Relaxed structures: Pm-3m Sc3InN(100) on Im-3m Mo(100)

5 cells of Sc3InN(100) on 10 of Mo(100), with [02-1] along [03-1]; the film is strained by +0.0% and +0.0% in the plane and +0.2% along its normal. The learned potential PET-MAD placed the film on the substrate, for up to three pairs of terminations. DFT then relaxed up to 6 Å on each side of the interface, with the rest of the substrate held and the rest of the film rigid, and the same atoms of each slab alone.

The interface (15 In, 80 Mo, 15 N and 45 Sc atoms), relaxed in r2SCAN+rVV10:
155
Lattice="3.1488 9.4465 0 -9.4465 3.1488 0 0 0 38.4" pbc="T T F"
Mo -4.713 1.579 7.143
Mo -1.565 1.579 7.143
Mo -7.862 4.728 7.143
Mo -4.714 4.728 7.143
Mo -1.565 4.728 7.143
Mo -7.862 7.877 7.143
Mo -4.714 7.877 7.143
Mo -1.565 7.877 7.143
Mo 1.584 7.877 7.143
Mo -4.714 11.026 7.143
Mo -9.444 3.149 8.496
Mo -6.295 3.149 8.496
Mo -3.146 3.149 8.496
Mo 0.003 3.149 8.496
Mo -6.295 6.298 8.496
Mo -3.146 6.298 8.496
Mo 0.003 6.298 8.496
Mo -6.295 9.447 8.496
Mo -3.146 9.447 8.496
Mo 0.003 9.447 8.496
Mo -4.721 1.576 10.156
Mo -1.572 1.576 10.156
Mo -7.87 4.724 10.156
Mo -4.721 4.724 10.156
Mo -1.572 4.724 10.156
Mo -7.87 7.873 10.156
Mo -4.721 7.873 10.156
Mo -1.572 7.873 10.156
Mo 1.577 7.873 10.156
Mo -4.721 11.022 10.156
Mo 0 0 11.689
Mo -6.298 3.149 11.689
Mo -3.149 3.149 11.689
Mo 0 3.149 11.689
Mo -6.298 6.298 11.689
Mo -3.149 6.298 11.689
Mo 0 6.298 11.689
Mo -6.298 9.446 11.689
Mo -3.149 9.446 11.689
Mo 0 9.446 11.689
Mo -1.578 1.572 13.29
Mo -7.869 4.72 13.29
Mo -4.723 4.723 13.302
Mo -1.578 4.727 13.29
Mo -7.869 7.875 13.291
Mo -4.722 7.875 13.314
Mo -1.578 7.874 13.314
Mo 1.574 7.872 13.302
Mo -4.721 11.019 13.314
Mo -1.576 11.018 13.314
Mo -6.299 3.144 14.827
Mo 0 3.15 14.779
Mo -3.154 3.153 14.803
Mo -6.293 6.295 14.803
Mo -3.148 6.304 14.828
Mo 0.003 6.304 14.804
Mo -6.292 9.446 14.827
Mo -0.006 9.448 14.828
Mo 3.145 9.442 14.803
Mo -3.149 9.447 14.85
Mo -1.595 1.576 16.42
Mo -7.873 4.705 16.42
Mo -1.575 4.745 16.42
Mo -7.853 7.873 16.42
Mo -4.724 4.725 16.47
Mo -4.708 7.877 16.499
Mo -1.579 7.889 16.498
Mo 1.574 7.873 16.469
Mo -4.721 11.007 16.498
Mo -1.591 11.019 16.498
Mo -0.001 3.151 17.808
Mo -6.308 3.16 17.945
Mo -3.163 3.164 17.853
Mo -6.286 6.287 17.854
Mo -3.141 6.29 17.945
Mo 0.012 6.312 17.854
Mo -6.309 9.439 17.945
Mo 3.134 9.435 17.854
Mo 0.008 9.457 17.945
Mo -3.15 9.449 17.97
Sc -1.609 1.655 19.623
Sc -7.953 4.692 19.623
Sc -1.497 4.758 19.624
Sc -7.84 7.795 19.624
Sc -4.725 4.726 19.835
Sc 1.573 7.874 19.835
Sc -4.69 7.882 19.906
Sc -1.583 7.909 19.906
Sc -4.717 10.989 19.906
Sc -1.61 11.016 19.906
N -6.424 3.307 20.18
N -3.025 6.144 20.18
N -6.455 9.324 20.18
N -3.15 9.449 20.241
N 0.154 9.574 20.181
In -0.003 3.152 22.241
Sc -6.743 4.085 22.259
Sc -2.709 5.369 22.258
Sc -7.233 9.007 22.258
Sc 0.929 9.892 22.259
Sc -3.152 9.45 22.359
In -5.708 11.442 22.65
In -4.309 2.561 22.65
In -5.142 6.894 22.65
In -0.595 7.459 22.651
N -1.893 0.633 24.642
Sc 0.311 0.949 24.643
Sc -6.614 2.208 24.642
Sc -2.205 2.837 24.642
N -6.931 4.412 24.642
Sc -4.727 4.728 24.643
N -2.522 5.041 24.642
Sc -0.318 5.358 24.643
N 1.886 5.671 24.642
Sc -7.243 6.616 24.642
Sc -2.835 7.246 24.642
Sc 1.573 7.875 24.642
Sc -5.357 9.136 24.643
N -3.152 9.45 24.642
Sc -0.948 9.766 24.643
In -4.41 2.52 26.827
In -0.002 3.149 26.827
In -5.04 6.928 26.827
In -0.631 7.558 26.827
In -5.669 11.336 26.827
Sc -1.89 0.634 26.864
Sc -6.928 4.413 26.864
Sc -2.52 5.043 26.864
Sc 1.889 5.673 26.864
Sc -3.149 9.451 26.864
Sc 0.313 0.946 29.089
Sc -6.612 2.205 29.088
Sc -2.203 2.835 29.088
N -6.929 4.408 29.075
Sc -4.725 4.725 29.089
N -2.521 5.038 29.075
Sc -0.317 5.354 29.089
N 1.887 5.667 29.075
Sc -7.241 6.614 29.088
Sc -2.833 7.243 29.088
Sc 1.575 7.873 29.088
Sc -5.355 9.133 29.089
N -3.151 9.446 29.075
Sc -0.947 9.763 29.089
N 1.258 10.076 29.075
In -4.411 2.519 31.169
In -0.003 3.149 31.169
In -5.041 6.927 31.169
In -0.632 7.557 31.169
In -5.67 11.336 31.169
Sc -1.891 0.634 31.256
Sc -6.929 4.412 31.256
Sc -2.521 5.042 31.256
Sc 1.888 5.672 31.256
Sc -3.15 9.45 31.256

The strained slab of Pm-3m Sc3InN(100) alone (15 In, 15 N and 45 Sc atoms), relaxed in r2SCAN+rVV10:
75
Lattice="3.1488 9.4465 0 -9.4465 3.1488 0 0 0 25.6" pbc="T T F"
Sc 0.304 0.948 7.236
Sc -6.622 2.211 7.238
Sc -2.215 2.84 7.238
Sc -4.731 4.727 7.237
Sc -0.324 5.356 7.238
Sc -7.253 6.619 7.239
Sc -2.845 7.249 7.238
Sc 1.564 7.878 7.238
Sc -5.362 9.135 7.237
Sc -0.953 9.764 7.237
N -6.936 4.407 7.344
N -2.528 5.038 7.343
N 1.88 5.667 7.343
N -3.158 9.446 7.343
N 1.251 10.076 7.343
Sc -1.897 0.637 9.528
In -4.415 2.523 9.5
In -0.006 3.153 9.5
Sc -6.934 4.417 9.528
Sc -2.525 5.047 9.528
Sc 1.882 5.677 9.528
In -5.044 6.931 9.5
In -0.636 7.561 9.499
Sc -3.155 9.455 9.528
In -5.675 11.34 9.499
N -1.898 0.637 11.75
Sc -6.619 2.211 11.749
Sc -2.211 2.841 11.749
N -6.936 4.415 11.75
N -2.528 5.045 11.75
N 1.881 5.675 11.75
Sc -7.249 6.62 11.749
Sc -2.84 7.249 11.749
Sc 1.568 7.879 11.749
N -3.157 9.454 11.75
Sc 0.306 0.953 11.751
Sc -4.732 4.732 11.751
Sc -0.324 5.361 11.751
Sc -5.362 9.14 11.751
Sc -0.954 9.77 11.751
In -4.415 2.523 13.934
In -0.007 3.153 13.934
In -5.045 6.932 13.934
In -0.637 7.562 13.934
In -5.675 11.34 13.934
Sc -1.895 0.638 13.971
Sc -6.933 4.417 13.971
Sc -2.525 5.047 13.971
Sc 1.883 5.676 13.971
Sc -3.155 9.455 13.971
N -1.897 0.633 16.183
Sc 0.307 0.95 16.197
Sc -6.617 2.209 16.195
Sc -2.209 2.839 16.195
N -6.935 4.412 16.183
Sc -4.731 4.728 16.197
N -2.526 5.041 16.183
Sc -0.322 5.358 16.197
N 1.882 5.671 16.183
Sc -7.247 6.617 16.195
Sc -2.838 7.247 16.195
Sc 1.57 7.877 16.195
Sc -5.36 9.137 16.197
N -3.156 9.45 16.183
Sc -0.952 9.766 16.197
In -4.416 2.523 18.277
In -0.008 3.153 18.277
In -5.046 6.931 18.277
In -0.638 7.561 18.277
In -5.676 11.34 18.277
Sc -1.896 0.637 18.364
Sc -6.934 4.416 18.364
Sc -2.526 5.046 18.364
Sc 1.882 5.676 18.364
Sc -3.156 9.454 18.364

The interface (15 In, 80 Mo, 15 N and 45 Sc atoms), relaxed in r2SCAN+rVV10:
155
Lattice="3.1488 9.4465 0 -9.4465 3.1488 0 0 0 38.4" pbc="T T F"
Mo -4.713 1.579 7.105
Mo -1.565 1.579 7.105
Mo -7.862 4.728 7.105
Mo -4.714 4.728 7.105
Mo -1.565 4.728 7.105
Mo -7.862 7.877 7.105
Mo -4.714 7.877 7.105
Mo -1.565 7.877 7.105
Mo 1.584 7.877 7.105
Mo -4.714 11.026 7.105
Mo -9.444 3.149 8.457
Mo -6.295 3.149 8.457
Mo -3.146 3.149 8.457
Mo 0.003 3.149 8.457
Mo -6.295 6.298 8.457
Mo -3.146 6.298 8.457
Mo 0.003 6.298 8.457
Mo -6.295 9.447 8.457
Mo -3.146 9.447 8.457
Mo 0.003 9.447 8.457
Mo -4.721 1.576 10.117
Mo -1.572 1.576 10.117
Mo -7.87 4.724 10.117
Mo -4.721 4.724 10.117
Mo -1.572 4.724 10.117
Mo -7.87 7.873 10.117
Mo -4.721 7.873 10.117
Mo -1.572 7.873 10.117
Mo 1.577 7.873 10.117
Mo -4.721 11.022 10.117
Mo 0 0 11.65
Mo -6.298 3.149 11.65
Mo -3.149 3.149 11.65
Mo 0 3.149 11.65
Mo -6.298 6.298 11.65
Mo -3.149 6.298 11.65
Mo 0 6.298 11.65
Mo -6.298 9.446 11.65
Mo -3.149 9.446 11.65
Mo 0 9.446 11.65
Mo -4.729 4.723 13.248
Mo -1.565 4.724 13.249
Mo -4.729 7.879 13.249
Mo -4.723 1.577 13.269
Mo -1.569 1.575 13.267
Mo -7.874 4.724 13.281
Mo 1.573 4.727 13.27
Mo -1.574 7.885 13.252
Mo 1.576 7.874 13.264
Mo -4.721 11.024 13.28
Mo -3.139 6.303 14.749
Mo 0 0.007 14.784
Mo -6.314 3.139 14.773
Mo -3.145 3.136 14.757
Mo 0.008 3.145 14.772
Mo -6.314 6.312 14.786
Mo 0.012 6.309 14.771
Mo 0.013 9.448 14.77
Mo -6.302 9.471 14.772
Mo -3.143 9.462 14.785
Mo -4.751 4.687 16.332
Mo -4.732 7.892 16.339
Mo -1.57 1.587 16.433
Mo -1.538 4.721 16.351
Mo 1.572 4.748 16.42
Mo -1.576 7.893 16.37
Mo 1.571 7.888 16.432
Mo -1.576 11.019 16.42
Mo -7.878 4.75 16.462
Mo -4.711 11.031 16.467
Mo -3.243 6.176 17.698
Mo -9.436 3.173 17.816
Mo -6.266 3.246 17.842
Mo -0.002 3.233 17.844
Mo -3.206 3.271 17.817
Mo -6.296 9.458 17.804
Mo -0.031 9.51 17.802
Mo -0.143 6.29 17.862
Mo -6.043 6.441 17.917
Mo -3.094 9.236 17.95
Sc 1.487 7.505 19.837
Sc -2.06 1.924 19.866
Sc -3.95 11.004 19.921
Sc -7.575 5.642 19.951
In -4.808 4.227 20.054
Sc -2.839 6.669 20.13
In -0.513 4.678 20.199
In -5.408 8.345 20.157
In -1.165 9.109 20.256
In -9.264 3.4 20.525
Sc -4.557 1.901 22.234
Sc -7.679 8.145 22.246
N -2.367 2.175 22.326
Sc -0.159 2.524 22.349
Sc -7.031 3.743 22.343
Sc -2.685 4.358 22.278
N -7.382 5.952 22.328
Sc -5.183 6.261 22.284
Sc -0.743 6.838 22.301
N 1.432 7.188 22.321
Sc -3.272 8.797 22.306
N -3.601 10.992 22.316
N -2.971 6.572 22.362
Sc 1.051 9.405 22.355
Sc -5.821 10.617 22.36
Sc -2.367 2.17 24.535
Sc -7.384 5.957 24.534
Sc -2.973 6.574 24.532
Sc 1.429 7.191 24.538
Sc -3.593 10.986 24.533
In -9.277 3.427 24.567
In -4.86 4.061 24.555
In -0.456 4.688 24.562
In -5.495 8.455 24.558
In -1.097 9.1 24.561
Sc -4.553 1.854 26.765
N -2.348 2.168 26.765
Sc -0.144 2.484 26.765
Sc -7.069 3.742 26.764
Sc -2.661 4.372 26.764
N -7.386 5.946 26.765
Sc -5.183 6.263 26.765
N -2.978 6.576 26.765
Sc -0.774 6.892 26.765
N 1.43 7.206 26.765
Sc -7.699 8.151 26.764
Sc -3.291 8.78 26.764
Sc 1.118 9.41 26.764
Sc -5.812 10.671 26.765
N -3.608 10.984 26.765
Sc -2.346 2.17 28.986
In -9.273 3.425 29.012
In -4.864 4.054 29.012
In -0.456 4.684 29.012
Sc -7.384 5.948 28.986
Sc -2.976 6.578 28.986
Sc 1.433 7.208 28.986
In -5.494 8.463 29.012
In -1.086 9.092 29.012
Sc -3.606 10.986 28.986
N -2.347 2.161 31.169
N -7.385 5.94 31.169
N -2.977 6.57 31.169
N 1.431 7.199 31.169
N -3.607 10.978 31.169
Sc -4.553 1.849 31.276
Sc -0.145 2.479 31.276
Sc -7.072 3.74 31.276
Sc -2.664 4.37 31.276
Sc -5.183 6.257 31.276
Sc -0.775 6.887 31.276
Sc -7.702 8.149 31.276
Sc -3.294 8.778 31.276
Sc 1.115 9.408 31.276
Sc -5.813 10.665 31.276

The strained slab of Pm-3m Sc3InN(100) alone (15 In, 15 N and 45 Sc atoms), relaxed in r2SCAN+rVV10:
75
Lattice="3.1488 9.4465 0 -9.4465 3.1488 0 0 0 25.6" pbc="T T F"
Sc -2.349 2.208 7.201
Sc -7.387 5.987 7.201
Sc -2.979 6.616 7.201
Sc 1.429 7.247 7.201
Sc -3.608 11.025 7.201
In -9.276 3.468 7.308
In -4.868 4.098 7.308
In -0.46 4.728 7.308
In -5.498 8.506 7.308
In -1.089 9.136 7.308
Sc -4.553 1.894 9.386
N -2.349 2.209 9.404
Sc -0.145 2.524 9.386
Sc -7.072 3.783 9.386
Sc -2.664 4.413 9.386
N -7.387 5.987 9.404
Sc -5.183 6.302 9.386
N -2.979 6.617 9.404
Sc -0.775 6.932 9.386
N 1.43 7.247 9.404
Sc -7.702 8.191 9.386
Sc -3.294 8.821 9.386
Sc 1.115 9.451 9.386
Sc -5.813 10.71 9.386
N -3.609 11.025 9.404
Sc -2.349 2.209 11.623
In -9.276 3.468 11.643
In -4.868 4.098 11.643
In -0.46 4.728 11.643
Sc -7.387 5.988 11.623
Sc -2.979 6.617 11.623
Sc 1.43 7.247 11.623
In -5.498 8.507 11.643
In -1.089 9.136 11.643
Sc -3.609 11.026 11.623
Sc -4.554 1.895 13.852
N -2.349 2.209 13.851
Sc -0.146 2.525 13.852
Sc -7.071 3.783 13.85
Sc -2.662 4.413 13.85
N -7.388 5.988 13.851
Sc -5.184 6.304 13.852
N -2.979 6.617 13.851
Sc -0.776 6.934 13.852
N 1.429 7.247 13.851
Sc -7.7 8.192 13.85
Sc -3.292 8.822 13.85
Sc 1.116 9.451 13.85
Sc -5.814 10.712 13.852
N -3.609 11.026 13.851
Sc -2.347 2.211 16.072
In -9.274 3.466 16.098
In -4.865 4.096 16.098
In -0.457 4.725 16.098
Sc -7.385 5.989 16.072
Sc -2.977 6.619 16.072
Sc 1.431 7.249 16.072
In -5.495 8.504 16.098
In -1.087 9.134 16.098
Sc -3.607 11.027 16.072
N -2.349 2.202 18.256
N -7.387 5.981 18.256
N -2.978 6.611 18.256
N 1.43 7.241 18.256
N -3.608 11.019 18.256
Sc -4.554 1.89 18.363
Sc -0.146 2.52 18.363
Sc -7.074 3.781 18.362
Sc -2.665 4.411 18.362
Sc -5.184 6.298 18.363
Sc -0.776 6.928 18.363
Sc -7.703 8.19 18.362
Sc -3.295 8.819 18.362
Sc 1.113 9.449 18.362
Sc -5.814 10.707 18.363
